Relaxed point defects in TaV2C (Cmcm)

Each is one defect in a periodic cell, named by the atoms that it adds and removes. Nearby atoms may have rearranged, and its site needn't be the most stable one. Unless it was free, the lattice is the bulk crystal's, which may come from another functional.

P in place of one C atom (C15PTa16V32), relaxed in r2SCAN:
64
Lattice="6.1544 0 -6.9348 6.1544 0 6.9348 -6.1544 -8.8354 0" pbc="T T T"
Ta 0.004 -8.438 -5.2
C 1.54 -6.56 -5.2
Ta 4.63 -4.027 -5.2
C 6.158 -2.138 -5.2
V 0.004 -5.798 -3.857
V 3.091 -5.81 -3.853
V 4.628 -1.383 -3.859
V 7.689 -1.383 -3.859
V -1.533 -7.446 -3.076
V 1.54 -7.446 -3.076
V 3.091 -3.039 -3.07
V 6.158 -3.033 -3.08
C -3.073 -6.699 -1.732
C 0.004 -6.696 -1.733
C 3.081 -6.699 -1.732
Ta -1.538 -4.812 -1.726
Ta 1.546 -4.812 -1.726
Ta 4.616 -4.812 -1.738
C 1.547 -2.275 -1.717
C 4.615 -2.275 -1.748
C 7.701 -2.275 -1.748
Ta 3.081 -0.38 -1.733
Ta 6.158 -0.381 -1.746
Ta 9.236 -0.38 -1.732
V -4.614 -7.446 -0.389
V -1.533 -7.446 -0.394
V 1.541 -7.446 -0.394
V 4.622 -7.446 -0.389
V 0.004 -3.033 -0.384
V 3.071 -3.039 -0.395
V 6.158 -3.049 -0.447
V 9.246 -3.039 -0.395
V 4.545 -1.351 0.34
V 7.771 -1.351 0.34
V -3.064 -5.81 0.389
V 0.004 -5.799 0.391
V 3.072 -5.81 0.389
V 6.158 -5.799 0.392
V 1.535 -1.383 0.394
V 10.782 -1.383 0.394
Ta -3.089 -8.426 1.735
Ta 0.004 -8.389 1.735
Ta 3.097 -8.426 1.735
C -1.535 -6.558 1.735
C 1.543 -6.558 1.735
C 4.622 -6.56 1.735
Ta 4.562 -4.087 1.735
Ta 7.754 -4.087 1.735
Ta 1.532 -4.027 1.735
P 6.158 -2.161 1.735
C 3.061 -2.116 1.735
C 9.256 -2.116 1.735
V 0.004 -5.799 3.08
V 3.072 -5.81 3.082
V 4.545 -1.351 3.13
V 7.771 -1.352 3.13
V -1.533 -7.446 3.864
V 1.541 -7.446 3.864
V 3.071 -3.039 3.865
V 6.158 -3.05 3.917
C 0.004 -6.696 5.203
Ta 1.546 -4.812 5.197
C 4.615 -2.275 5.218
Ta 6.158 -0.381 5.216
